Relaxed crystal structures

Rh2MnGa (Fm-3m), relaxed in r2SCAN:
{"group": "Fm-3m", "cell": {"a": 6.025}, "sites": [["Rh", "8c", 0.25, 0.25, 0.25], ["Mn", "4a", 0, 0, 0], ["Ga", "4b", 0.5, 0.5, 0.5]]}

Mn2TiGa (Fm-3m), relaxed in r2SCAN:
{"group": "Fm-3m", "cell": {"a": 6.108}, "sites": [["Mn", "8c", 0.25, 0.25, 0.25], ["Ti", "4a", 0, 0, 0], ["Ga", "4b", 0.5, 0.5, 0.5]]}

Rh2FeGa (Fm-3m), relaxed in PBE:
{"group": "Fm-3m", "cell": {"a": 6.033}, "sites": [["Rh", "8c", 0.25, 0.25, 0.25], ["Fe", "4a", 0, 0, 0], ["Ga", "4b", 0.5, 0.5, 0.5]]}

Ir2FeGa (Fm-3m), relaxed in r2SCAN:
{"group": "Fm-3m", "cell": {"a": 6.027}, "sites": [["Ir", "8c", 0.25, 0.25, 0.25], ["Fe", "4a", 0, 0, 0], ["Ga", "4b", 0.5, 0.5, 0.5]]}

Ir2CoGa (Fm-3m), relaxed in r2SCAN:
{"group": "Fm-3m", "cell": {"a": 5.974}, "sites": [["Ir", "8c", 0.25, 0.25, 0.25], ["Co", "4a", 0, 0, 0], ["Ga", "4b", 0.5, 0.5, 0.5]]}

Rh2CoGa (I4/mmm), relaxed in r2SCAN:
{"group": "I4/mmm", "cell": {"a": 4.227, "c": 11.809}, "sites": [["Rh", "4c", 0, 0.5, 0], ["Rh", "4d", 0, 0.5, 0.25], ["Co", "4e", 0, 0, 0.1229], ["Ga", "4e", 0, 0, 0.3727]]}

Rh2CoGa (P4/mmm), relaxed in r2SCAN:
{"group": "P4/mmm", "cell": {"a": 4.214, "c": 2.992}, "sites": [["Rh", "2e", 0, 0.5, 0.5], ["Co", "1a", 0, 0, 0], ["Ga", "1c", 0.5, 0.5, 0]]}

Rh2CoGa (P4/mmm), relaxed in r2SCAN:
{"group": "P4/mmm", "cell": {"a": 2.94, "c": 6.092}, "sites": [["Rh", "2h", 0.5, 0.5, 0.2539], ["Co", "1a", 0, 0, 0], ["Ga", "1b", 0, 0, 0.5]]}
